Relaxed structures from a DFT study of an O vacancy near the interface of Hf0.5Zr0.5O2/SiO2 on Si(001)

They can include metastable forms and reference structures, such as a clean host or a free molecule. Learned potentials proposed many of the starting structures, and made any amorphous part.

A periodic cell (H4Hf17O129Si122Zr16, charge +2), relaxed in HSE06:
288
Lattice="10.8885 0 0 0 10.8885 0 1.0861 -0.355 38.0228" pbc="T T T"
O 8.371 8.195 -0.002
O 2.84 2.726 0.077
Si 9.543 9.316 0.238
Si 4.014 3.849 0.281
Si 7.206 7.099 0.311
Si 1.569 1.75 0.396
Si 2.027 7.061 0.368
Si 4.074 9.439 0.379
Si 7.513 1.84 0.617
Si 9.164 3.614 0.585
Si 0.256 8.153 1.533
Si 2.806 0.084 1.597
Si 8.517 0.042 1.692
Si 5.655 2.804 1.66
Si 3.042 5.476 1.708
Si 8.261 5.466 1.665
Si 5.646 8.251 1.653
Si 0.102 2.816 1.821
Si 9.751 6.818 2.943
Si 4.254 1.399 2.967
Si 1.532 9.555 2.983
Si 7.048 9.597 3.001
Si 1.561 4.188 3.054
Si 6.924 4.177 3.097
Si 4.379 6.84 3.072
Si 9.8 1.335 3.167
Si 5.634 0.048 4.346
Si 2.935 8.216 4.343
Si 8.402 8.194 4.338
Si 2.924 2.767 4.362
Si 8.351 2.76 4.382
Si 0.194 5.521 4.397
Si 0.263 -0.018 4.472
Si 5.656 5.511 4.505
Si 6.985 1.404 5.73
Si 9.733 4.12 5.745
Si 1.569 6.876 5.732
Si 4.296 9.567 5.735
Si 1.611 1.399 5.774
Si 4.257 4.117 5.769
Si 7.066 6.869 5.785
Si 9.735 9.53 5.764
Si 2.963 0.043 7.135
Si 8.362 0.035 7.075
Si 0.214 2.757 7.107
Si 5.642 2.759 7.104
Si 2.908 5.503 7.097
Si 8.4 5.478 7.139
Si 0.214 8.19 7.127
Si 5.668 8.22 7.116
Si 9.718 1.389 8.449
Si 4.325 1.406 8.498
Si 1.567 4.144 8.463
Si 7.005 4.108 8.471
Si 4.295 6.836 8.463
Si 9.757 6.836 8.508
Si 1.579 9.554 8.472
Si 7.035 9.581 8.475
Si 11.061 0.004 9.8
Si 5.703 0.051 9.848
Si 8.352 2.734 9.829
Si 2.961 2.812 9.809
Si 5.651 5.471 9.832
Si 2.957 8.206 9.835
Si 8.377 8.206 9.848
Si 11.108 5.471 9.861
Si 1.567 1.405 11.045
Si 4.324 4.13 11.249
Si 9.693 4.112 11.173
Si 1.595 6.845 11.2
Si 6.996 6.839 11.194
Si 4.365 9.556 11.18
Si 9.715 9.562 11.243
Si 7.036 1.384 11.269
Si 2.976 0.113 12.373
Si 11.066 2.679 12.411
Si 5.685 2.755 12.636
Si 2.976 5.539 12.588
Si 8.347 5.488 12.554
Si 5.693 8.195 12.618
Si 11.116 8.198 12.557
Si 8.34 -0.016 12.676
Si 1.536 4.063 13.689
Si 1.683 9.629 13.718
Si 4.286 1.336 13.906
Si 9.794 1.347 13.913
Si 9.739 6.841 13.918
Si 7.028 4.14 14.012
Si 4.274 6.926 14.045
Si 7.018 9.5 14.137
Si 2.632 2.54 15.046
Si 10.938 5.198 15.049
Si 0.577 0.208 15.136
Si 8.736 2.985 15.185
Si 3.298 8.793 15.186
Si 5.106 10.421 15.205
Si 5.879 5.776 15.319
Si 8.255 7.871 15.462
O 1.579 1.415 15.591
O 9.847 4.105 15.669
O 7.073 6.794 15.761
H 0.827 5.821 16.144
O 3.057 3.357 16.392
O 8.191 2.221 16.532
O 11.221 10.27 16.541
H 5.375 -0.039 16.609
O 2.514 8.677 16.661
O 5.201 5.388 16.755
O 8.915 8.109 16.97
Si 1.308 9.382 17.496
Si 2.602 3.415 17.935
Si 7.899 2.716 18.037
O 6.483 3.496 17.996
O 10.055 5.95 18.034
O 1.089 4.025 18.091
Si 5.346 4.628 18.155
Si 9.817 7.542 18.196
O 11.252 8.278 18.21
O 9.242 3.511 18.522
O 2.65 1.932 18.556
O 3.843 4.215 18.638
Si 10.522 4.523 18.645
O 1.98 10.277 18.674
O 7.584 1.497 19.036
O 5.964 5.533 19.364
Si 2.057 0.778 19.484
O 9.089 7.785 19.671
O 11.439 1.257 19.902
O 6.689 10.114 20.071
O 10.741 4.736 20.238
Si 7.555 0.585 20.348
O 9.129 0.256 20.65
O 2.93 0.625 20.842
Si 6.391 5.17 20.877
Si 10.445 1.03 21.122
O 7.849 4.569 21.217
Si 9.253 7.995 21.265
Hf 6.045 8.768 21.327
O 5.302 4.14 21.538
O 6.352 6.642 21.587
O 7.034 1.268 21.717
O 10.386 8.976 21.716
O 3.304 5.783 21.767
Zr 9.782 4.494 21.857
O 10.1 2.413 21.983
O 4.199 8.262 22.037
O 9.387 6.593 22.131
O 7.888 8.522 22.072
O 2.829 3.191 22.239
O 1.606 7.719 22.244
Si 3.907 4.376 22.278
O 11.199 0.316 22.385
Si 3.066 7.2 22.476
Hf 3.043 1.079 22.738
O 5.634 10.135 22.731
Zr 0.742 9.235 23.204
O 11.315 4.847 23.263
Zr 7.619 6.618 23.372
O 2.658 10.005 23.36
Hf 6.598 0.843 23.601
O 4.813 1.793 23.608
O 1.601 1.871 23.851
O 3.874 4.577 23.945
O 6.502 5.012 23.944
Hf 10.456 1.566 23.992
O 8.887 4.875 24.031
O 8.433 1.964 24.08
O 3.367 7.186 24.156
O 5.92 7.584 24.193
Zr 4.488 9.189 24.218
Hf 1.866 3.856 24.277
O 11.486 7.804 24.774
O 10.621 10.631 24.806
Zr 10.422 6.003 24.879
O 8.73 7.419 24.895
Zr 7.534 3.601 25.098
Hf 5.067 5.917 25.093
O 6.184 10.171 25.146
O 3.665 0.325 25.28
O 10.974 3.093 25.34
O 6.534 1.755 25.536
O 1.368 5.464 25.626
Zr 4.517 2.121 25.782
O 2.71 3.021 26.013
O 5.627 4.042 26.048
Hf 2.178 7.309 26.102
O 3.713 8.754 26.135
O 6.67 6.319 26.535
O 3.794 6.022 26.644
O 8.585 9.712 26.678
O 9.672 5.994 26.796
Hf 10.511 10.454 26.843
Hf 8.302 7.574 26.884
O 1.442 0.759 26.971
O 8.006 3.766 27.037
O 1.25 9.098 26.996
Zr 3.014 10.433 27.046
Zr 6.741 10.542 27.023
O 9.929 1.476 27.131
Hf 0.907 2.696 27.208
O 4.775 0.814 27.472
Zr 6.451 4.805 27.932
O 1.919 6.86 28.139
O 6.628 8.741 28.081
O 7.309 1.183 28.181
O 10.366 3.948 28.34
O 9.903 7.872 28.265
O 2.179 3.713 28.445
Hf 8.901 2.508 28.488
O 4.859 3.651 28.477
Zr 3.289 5.37 28.56
O 7.836 6.34 28.93
O 10.6 10.288 28.933
Hf 9.866 5.855 28.964
Zr 0.83 8.463 29.045
O 2.929 9.668 29.024
O 5.179 6.227 29.085
Zr 5.618 1.861 29.3
O 11.697 1.814 29.424
O 7.274 3.407 29.534
Hf 6.227 7.685 29.717
O 3.695 1.469 29.946
O 5.692 -0.092 29.955
O 11.157 6.835 30.216
Hf 2.273 2.838 30.294
O 9.225 1.822 30.399
O 2.938 4.986 30.494
Hf 3.921 10.35 30.566
Zr 10.846 0.401 30.661
O 9.418 4.688 30.851
O 0.898 9.324 30.932
O 4.831 8.473 31.023
O 5.755 2.604 31.354
Zr 7.879 2.97 31.529
O 1.816 0.909 31.687
O 0.937 3.666 31.652
O 7.042 7.15 31.73
Si 10.48 4.476 32.027
O 3.353 3.272 32.234
O 2.469 7.115 32.225
O 9.438 7.807 32.208
Hf 11.391 7.86 32.212
O 9.726 -0.129 32.304
Zr 2.366 5.056 32.495
O 7.577 1.325 32.585
Si 4.744 2.563 32.624
O 7.216 4.579 32.557
O 3.152 9.82 32.624
O 11.203 5.748 32.729
Si 6.574 5.95 32.836
Si 8.03 7.989 32.794
O 4.223 1.032 32.873
Si 2.674 0.462 32.997
O 5.038 6.224 33.027
Hf 3.978 7.99 33.011
O 7.479 9.466 32.962
Si 8.35 0.023 33.112
O 9.729 3.475 33.109
O 5.343 3.273 33.943
O 7.604 6.772 34.001
O 11.513 8.817 33.957
O 1.912 0.761 34.358
O 2.609 5.275 34.423
O 8.359 0.15 34.724
Si 9.947 3.47 34.777
O 3.488 7.68 34.875
O 11.472 2.902 35.102
O 9.59 5.042 35.115
O 9.53 7.726 35.174
O 8.702 2.64 35.337
O 3.437 2.518 35.397
Si 8.723 6.369 35.397
Si 11.06 8.308 35.416
Si 1.916 1.931 35.507
Si 5.06 2.777 35.483
Si 2.574 6.473 35.513
O 6.179 1.568 35.592
Si 7.797 1.321 35.693
O 1.06 7.008 35.744
O 5.423 3.81 36.682
O 7.876 6.277 36.745
O 11.06 9.32 36.681
O 1.817 1.268 36.968
O 2.955 5.898 36.963
O 8.159 0.877 37.172
H 10.669 3.613 37.227
H 5.777 9.654 37.17
O 4.095 7.928 37.93

A periodic cell (H4Hf17O129Si122Zr16, charge +2), relaxed in HSE06:
288
Lattice="10.8885 0 0 0 10.8885 0 1.0861 -0.355 38.0228" pbc="T T T"
O 2.837 2.739 0.115
O 8.301 8.144 0.121
Si 9.411 9.322 0.206
Si 4.003 3.871 0.294
Si 1.585 1.746 0.442
Si 1.932 7.109 0.387
Si 4.061 9.401 0.4
Si 7.184 7.029 0.495
Si 7.491 1.882 0.682
Si 9.168 3.625 0.655
Si 0.201 8.232 1.535
Si 2.816 0.074 1.621
Si 8.465 0.053 1.717
Si 5.631 2.843 1.706
Si 2.986 5.502 1.69
Si 5.603 8.234 1.73
Si 8.283 5.442 1.8
Si 0.1 2.799 1.863
Si 4.246 1.409 2.993
Si 9.755 6.859 2.99
Si 1.503 9.583 3.006
Si 7.012 9.603 3.042
Si 1.549 4.198 3.071
Si 4.315 6.832 3.108
Si 9.778 1.323 3.192
Si 6.902 4.17 3.176
Si 5.616 0.063 4.382
Si 8.334 2.746 4.424
Si 2.908 2.778 4.382
Si 0.195 5.539 4.422
Si 2.891 8.223 4.37
Si 8.38 8.21 4.373
Si 0.243 -0.007 4.508
Si 5.617 5.521 4.543
Si 1.593 1.416 5.796
Si 6.971 1.402 5.771
Si 4.236 4.117 5.802
Si 9.719 4.133 5.758
Si 1.553 6.883 5.772
Si 7.038 6.881 5.808
Si 9.719 9.538 5.796
Si 4.268 9.575 5.752
Si 8.349 0.04 7.107
Si 5.627 2.765 7.13
Si 11.086 2.774 7.125
Si 2.894 5.51 7.125
Si 5.644 8.234 7.135
Si 2.942 0.053 7.152
Si 8.379 5.485 7.151
Si 11.082 8.195 7.154
Si 4.309 1.41 8.515
Si 9.706 1.401 8.467
Si 6.991 4.116 8.487
Si 1.551 4.153 8.483
Si 4.282 6.844 8.483
Si 9.736 6.84 8.525
Si 1.562 9.562 8.489
Si 7.017 9.587 8.495
Si 11.048 0.014 9.813
Si 8.339 2.743 9.843
Si 2.948 2.82 9.82
Si 5.641 5.48 9.847
Si 2.943 8.215 9.848
Si 5.689 0.058 9.863
Si 11.092 5.479 9.875
Si 8.36 8.213 9.861
Si 1.558 1.412 11.053
Si 9.681 4.119 11.182
Si 6.985 6.849 11.205
Si 1.581 6.855 11.209
Si 4.354 9.561 11.19
Si 7.024 1.391 11.278
Si 4.312 4.136 11.256
Si 9.7 9.57 11.251
Si 2.968 0.12 12.377
Si 11.057 2.685 12.411
Si 5.674 2.761 12.64
Si 2.965 5.545 12.589
Si 8.341 5.5 12.557
Si 5.684 8.205 12.625
Si 11.104 8.209 12.563
Si 8.328 -0.009 12.684
Si 1.528 4.069 13.686
Si 1.676 9.637 13.719
Si 4.28 1.338 13.908
Si 9.791 1.351 13.909
Si 9.731 6.85 13.922
Si 7.022 4.15 14.002
Si 4.266 6.929 14.041
Si 7.008 9.507 14.146
Si 2.624 2.544 15.036
Si 10.935 5.208 15.046
Si 0.572 0.215 15.136
Si 8.734 2.999 15.163
Si 3.291 8.79 15.179
Si 5.094 10.424 15.212
Si 5.874 5.779 15.306
Si 8.244 7.876 15.464
O 1.57 1.424 15.594
O 9.842 4.115 15.662
O 7.062 6.799 15.762
H 0.829 5.828 16.138
O 3.062 3.371 16.372
O 8.177 2.232 16.5
O 11.215 10.268 16.536
H 5.357 -0.037 16.616
O 2.5 8.655 16.647
O 5.191 5.375 16.733
O 8.905 8.111 16.972
Si 1.301 9.37 17.483
Si 2.605 3.414 17.914
Si 7.897 2.712 18.008
O 6.481 3.494 17.996
O 10.05 5.942 18.01
O 1.088 4.013 18.067
Si 5.341 4.626 18.136
Si 9.812 7.533 18.189
O 11.245 8.273 18.205
O 2.669 1.924 18.516
O 9.243 3.499 18.501
O 3.841 4.215 18.628
Si 10.521 4.515 18.617
O 1.992 10.264 18.648
O 7.59 1.465 18.97
O 5.963 5.55 19.329
Si 2.079 0.77 19.444
O 9.089 7.763 19.667
O 0.579 1.258 19.867
O 6.723 10.071 20.004
O 10.748 4.734 20.208
Si 7.587 0.542 20.271
O 9.164 0.221 20.561
O 2.964 0.609 20.793
Si 6.404 5.168 20.832
Si 10.458 1.01 21.069
O 7.859 4.56 21.165
Si 9.256 7.98 21.26
Hf 6.054 8.755 21.278
O 5.323 4.129 21.49
O 7.081 1.236 21.64
O 6.369 6.631 21.556
O 3.309 5.76 21.729
O 10.392 8.953 21.715
Zr 9.782 4.463 21.817
O 10.102 2.389 21.929
O 4.213 8.23 22.003
O 9.397 6.575 22.126
O 7.886 8.516 22.054
O 2.865 3.163 22.182
Si 3.929 4.357 22.23
O 1.614 7.693 22.235
O 11.195 0.293 22.338
Si 3.077 7.174 22.448
O 5.559 10.179 22.611
Hf 3.113 1.058 22.68
O 11.327 4.793 23.204
Zr 0.771 9.237 23.18
Zr 7.622 6.586 23.349
O 2.685 10.001 23.321
Hf 6.622 0.831 23.514
O 4.864 1.82 23.587
O 1.653 1.829 23.784
Hf 10.496 1.548 23.943
O 3.896 4.551 23.898
O 6.518 4.97 23.926
O 8.465 1.941 24.041
O 8.906 4.843 24.002
O 3.387 7.166 24.122
O 5.928 7.55 24.144
Hf 1.891 3.826 24.221
Zr 4.523 9.165 24.157
Zr 10.462 6.017 24.786
O 11.518 7.843 24.779
O 10.715 10.632 24.78
O 8.737 7.393 24.857
O 6.304 10.131 24.943
Zr 7.575 3.579 25.084
Hf 5.078 5.884 25.061
O 3.787 0.252 25.242
O 11.036 3.034 25.304
O 6.607 1.668 25.528
O 1.404 5.459 25.522
Zr 4.574 2.159 25.737
O 2.749 2.985 25.954
O 5.636 3.982 26.03
Hf 2.212 7.284 26.076
O 3.788 8.708 26.104
O 6.683 6.291 26.472
O 3.786 5.973 26.588
O 8.716 9.673 26.592
O 9.777 5.965 26.687
Hf 10.633 10.42 26.815
Zr 6.959 10.633 26.768
Hf 8.333 7.514 26.853
O 1.56 0.725 26.996
O 8.013 3.729 27.012
O 1.391 9.095 27.048
Zr 3.17 10.439 26.992
O 9.993 1.415 27.113
Hf 0.971 2.659 27.18
O 4.798 0.905 27.445
O 6.564 8.905 27.794
Zr 6.529 4.874 27.974
O 1.912 6.804 28.109
O 7.333 1.127 28.194
O 9.951 7.829 28.183
O 10.428 3.864 28.259
O 2.256 3.677 28.395
Hf 8.926 2.451 28.467
O 4.93 3.735 28.602
Zr 3.359 5.366 28.552
O 8.014 6.134 28.698
Hf 9.94 5.759 28.854
O 10.656 10.25 28.903
O 5.111 6.488 28.953
Zr 11.679 8.387 29.009
O 3.495 9.424 28.984
Zr 5.672 1.83 29.275
Hf 5.287 8.423 29.253
O 0.9 1.806 29.447
O 7.331 3.368 29.505
O 3.723 1.463 29.913
O 5.618 -0.201 29.992
O 11.108 6.815 30.197
O 9.27 1.772 30.345
Hf 2.336 2.899 30.286
O 2.849 5.027 30.452
Zr 10.907 0.412 30.628
O 9.574 4.546 30.832
Hf 3.832 10.479 30.78
O 1.001 9.261 30.871
O 4.781 8.589 31.2
O 5.862 2.443 31.343
Zr 7.942 3.091 31.511
O 1.971 0.784 31.672
O 1.064 3.567 31.783
O 3.51 3.302 32.139
Si 10.602 4.41 32.058
Hf 11.279 7.748 32.109
O 7.078 4.795 32.159
O 9.265 7.572 32.153
O 2.466 7.161 32.292
O 10 0.094 32.386
Si 4.833 2.52 32.589
Zr 2.544 5.094 32.556
O 7.803 1.482 32.677
O 11.304 5.728 32.672
O 3.162 9.776 32.834
O 4.242 1.004 32.859
O 4.767 5.932 33.03
Si 2.689 0.418 33.098
O 6.763 7.385 33.112
Hf 4.066 7.913 33.096
O 7.864 9.624 33.078
Si 8.614 0.194 33.193
O 9.769 3.567 33.206
Si 6.39 5.755 33.215
Si 8.236 8.085 33.233
O 11.024 8.785 33.843
O 5.411 3.243 33.919
O 1.889 0.792 34.401
O 2.419 5.229 34.507
O 7.125 5.483 34.652
O 8.61 0.304 34.812
O 8.944 7.533 34.834
Si 10.01 3.514 34.874
O 3.31 7.647 34.908
O 11.514 2.911 35.193
O 9.713 5.057 35.322
Si 10.676 8.234 35.287
O 3.494 2.491 35.39
Si 5.119 2.767 35.478
O 8.73 2.751 35.462
Si 8.395 5.979 35.505
Si 2.32 6.492 35.511
O 6.25 1.575 35.584
Si 1.952 1.952 35.557
O 11.647 7.005 35.595
Si 7.877 1.392 35.75
O 10.633 9.225 36.554
O 5.428 3.796 36.693
O 1.86 1.255 37.002
O 2.636 6.001 37.006
O 7.882 6.139 36.995
O 8.139 0.922 37.24
H 5.785 9.616 37.202
H 10.679 3.652 37.312
O 4.074 7.904 37.925

A periodic cell (H4Hf17O129Si122Zr16, charge +1, net moment 1 μB), relaxed in HSE06:
288
Lattice="10.8885 0 0 0 10.8885 0 1.0861 -0.355 38.0228" pbc="T T T"
O 2.83 2.735 0.139
O 8.284 8.139 0.162
Si 9.396 9.314 0.203
Si 3.994 3.868 0.292
Si 1.574 1.737 0.424
Si 1.914 7.104 0.379
Si 4.049 9.394 0.405
Si 7.172 7.01 0.497
Si 7.48 1.878 0.674
Si 9.158 3.62 0.654
Si 0.188 8.228 1.536
Si 2.803 0.07 1.621
Si 8.451 0.049 1.715
Si 5.622 2.839 1.707
Si 2.97 5.498 1.687
Si 5.59 8.221 1.732
Si 8.273 5.431 1.81
Si 0.089 2.786 1.856
Si 4.235 1.403 2.993
Si 9.745 6.853 2.994
Si 1.49 9.578 3.008
Si 7 9.596 3.04
Si 1.536 4.189 3.067
Si 4.298 6.824 3.111
Si 9.765 1.318 3.192
Si 6.891 4.16 3.184
Si 5.604 0.055 4.383
Si 8.323 2.738 4.43
Si 2.897 2.772 4.383
Si 0.184 5.53 4.424
Si 2.878 8.217 4.375
Si 8.368 8.205 4.376
Si 0.23 -0.012 4.51
Si 5.603 5.515 4.546
Si 1.58 1.411 5.8
Si 6.958 1.394 5.777
Si 4.223 4.111 5.807
Si 9.708 4.127 5.763
Si 1.54 6.875 5.776
Si 7.025 6.876 5.812
Si 9.707 9.531 5.8
Si 4.256 9.57 5.756
Si 8.337 0.032 7.115
Si 5.615 2.759 7.136
Si 11.075 2.768 7.132
Si 2.882 5.503 7.133
Si 5.633 8.229 7.141
Si 2.93 0.049 7.157
Si 8.367 5.48 7.157
Si 11.07 8.188 7.16
Si 4.296 1.406 8.523
Si 9.694 1.395 8.474
Si 1.539 4.147 8.493
Si 6.98 4.11 8.495
Si 4.271 6.838 8.49
Si 9.723 6.835 8.534
Si 1.55 9.557 8.495
Si 7.005 9.58 8.505
Si 11.037 0.009 9.822
Si 2.936 2.814 9.832
Si 5.676 0.055 9.872
Si 8.329 2.738 9.852
Si 5.629 5.475 9.855
Si 11.079 5.474 9.886
Si 2.932 8.21 9.855
Si 8.348 8.206 9.873
Si 1.545 1.406 11.066
Si 9.669 4.112 11.197
Si 6.973 6.841 11.218
Si 1.57 6.85 11.217
Si 4.341 9.558 11.2
Si 7.013 1.387 11.289
Si 4.301 4.132 11.268
Si 9.69 9.565 11.261
Si 2.954 0.113 12.392
Si 11.048 2.68 12.429
Si 2.955 5.544 12.601
Si 8.325 5.489 12.573
Si 5.672 8.203 12.634
Si 11.095 8.204 12.574
Si 8.318 -0.013 12.694
Si 5.663 2.758 12.654
Si 1.522 4.065 13.702
Si 1.662 9.633 13.738
Si 4.268 1.334 13.92
Si 9.778 1.346 13.927
Si 9.721 6.843 13.928
Si 7.006 4.143 14.027
Si 4.253 6.933 14.052
Si 7 9.501 14.155
Si 2.62 2.543 15.058
Si 10.925 5.203 15.058
Si 0.559 0.211 15.159
Si 8.72 2.988 15.189
Si 3.278 8.794 15.202
Si 5.087 10.422 15.223
Si 5.856 5.784 15.323
Si 8.242 7.87 15.474
O 1.559 1.424 15.596
O 9.83 4.11 15.662
O 7.056 6.795 15.761
H 0.821 5.826 16.146
O 3.06 3.355 16.395
O 8.181 2.217 16.527
H 5.355 -0.035 16.624
O 11.214 10.276 16.562
O 5.154 5.412 16.745
O 2.495 8.671 16.67
O 8.911 8.106 16.968
Si 1.3 9.385 17.522
Si 2.606 3.407 17.944
O 6.493 3.549 17.946
Si 7.887 2.733 18.029
O 10.059 5.944 18.012
O 1.089 4.011 18.076
Si 5.337 4.655 18.148
Si 9.807 7.532 18.204
O 11.238 8.279 18.22
O 9.248 3.504 18.502
O 2.679 1.922 18.552
O 3.844 4.22 18.636
Si 10.525 4.52 18.643
O 1.994 10.277 18.682
O 7.52 1.52 19.008
O 5.959 5.574 19.332
Si 2.091 0.777 19.503
O 9.059 7.766 19.658
O 0.591 1.271 19.899
O 6.699 10.098 20.017
O 10.754 4.746 20.222
Si 7.571 0.565 20.294
O 9.16 0.252 20.502
O 2.972 0.614 20.847
Si 6.419 5.201 20.839
Si 10.436 1.026 21.079
O 7.87 4.568 21.124
Si 9.25 7.996 21.254
Hf 6.053 8.796 21.325
O 5.339 4.161 21.492
O 6.402 6.667 21.551
O 10.421 8.95 21.645
O 7.109 1.227 21.686
O 3.319 5.771 21.733
Zr 9.774 4.475 21.839
O 10.084 2.408 21.927
O 4.216 8.242 21.988
O 9.382 6.592 22.113
O 7.904 8.567 22.067
O 2.905 3.165 22.208
Si 3.95 4.376 22.249
O 1.623 7.702 22.213
O 11.119 0.288 22.355
Si 3.083 7.189 22.448
O 5.516 10.23 22.642
Hf 3.169 1.053 22.752
O 11.34 4.796 23.195
Zr 0.758 9.236 23.165
O 2.66 9.994 23.319
Zr 7.632 6.622 23.377
Hf 6.639 0.842 23.575
O 4.915 1.878 23.618
O 1.652 1.826 23.763
O 3.906 4.589 23.907
O 6.527 4.999 23.909
Hf 10.495 1.557 23.961
O 8.911 4.863 23.989
O 8.467 1.971 24.056
O 3.394 7.194 24.122
O 5.934 7.582 24.148
Hf 1.906 3.828 24.22
Zr 4.501 9.192 24.189
O 11.525 7.826 24.733
Zr 10.48 6.015 24.788
O 10.699 10.637 24.773
O 8.771 7.422 24.852
O 6.292 10.142 24.976
Zr 7.569 3.602 25.097
Hf 5.098 5.901 25.073
O 3.773 0.286 25.2
O 11.059 3.059 25.302
O 1.434 5.468 25.517
O 6.623 1.677 25.571
Zr 4.586 2.156 25.772
O 2.764 3 25.947
O 5.644 3.998 26.019
Hf 2.21 7.3 26.071
O 3.765 8.741 26.109
O 6.747 6.255 26.438
O 3.815 6.011 26.605
O 8.7 9.731 26.565
O 9.821 5.965 26.679
Hf 10.606 10.442 26.812
Zr 6.905 10.595 26.834
O 1.541 0.757 26.933
Hf 8.36 7.558 26.856
O 8.041 3.73 27.011
O 1.333 9.102 26.952
Zr 3.102 10.433 27.018
O 10.005 1.458 27.104
Hf 0.997 2.695 27.19
O 4.788 0.872 27.44
O 6.697 8.773 27.748
Zr 6.55 4.89 27.986
O 1.952 6.859 28.12
O 10.003 7.875 28.133
O 7.349 1.11 28.228
O 10.454 3.887 28.268
O 2.306 3.738 28.393
Hf 8.945 2.474 28.459
O 4.964 3.643 28.558
Zr 3.4 5.457 28.579
O 8.061 6.163 28.685
Hf 9.994 5.813 28.812
O 10.653 10.304 28.901
O 5.263 6.352 28.998
Zr 0.862 8.493 29.024
O 2.782 9.719 29.039
Zr 5.672 1.848 29.254
O 0.956 1.83 29.422
O 7.345 3.384 29.509
Hf 5.83 8.261 29.503
O 5.531 10.415 29.77
O 3.804 1.453 29.97
O 11.14 6.859 30.178
O 9.294 1.795 30.348
Hf 2.404 2.9 30.261
O 2.898 5.05 30.472
Zr 10.937 0.445 30.635
Hf 3.728 10.336 30.625
O 9.577 4.543 30.833
O 11.739 9.292 30.95
O 4.603 8.468 31.127
O 5.887 2.411 31.346
Zr 7.955 3.1 31.5
O 2.013 0.793 31.648
O 1.09 3.553 31.747
Si 10.618 4.379 32.035
O 3.539 3.305 32.138
Hf 11.232 7.722 32.099
O 7.07 4.802 32.169
O 9.227 7.484 32.173
O 2.407 7.156 32.327
O 10.034 0.168 32.417
Zr 2.54 5.084 32.548
Si 4.856 2.515 32.596
O 7.808 1.493 32.69
O 11.304 5.69 32.671
O 3.179 9.786 32.808
O 4.277 1.039 32.976
O 4.746 5.937 33.035
O 7.904 9.624 33.034
Si 2.743 0.436 33.068
O 6.732 7.401 33.129
Hf 4.018 7.92 33.077
Si 8.633 0.208 33.188
O 9.791 3.534 33.193
Si 6.367 5.76 33.217
Si 8.217 8.077 33.223
O 10.963 8.781 33.842
O 5.426 3.274 33.924
O 1.91 0.8 34.37
O 2.409 5.219 34.514
O 7.101 5.493 34.661
O 8.58 0.276 34.815
Si 10.014 3.499 34.853
O 8.921 7.527 34.855
O 3.28 7.653 34.917
O 11.514 2.902 35.203
O 9.697 5.039 35.308
Si 10.641 8.221 35.281
O 3.494 2.511 35.413
Si 1.96 1.943 35.532
O 8.741 2.731 35.458
Si 5.119 2.781 35.466
Si 8.386 5.969 35.497
Si 2.297 6.49 35.499
O 6.244 1.585 35.593
O 11.62 7 35.599
Si 7.869 1.385 35.739
O 10.604 9.206 36.562
O 5.424 3.797 36.703
O 1.866 1.242 36.985
O 2.609 6.004 37.006
O 7.893 6.116 37.002
O 8.127 0.919 37.239
H 5.777 9.613 37.212
H 10.675 3.662 37.32
O 4.062 7.9 37.936
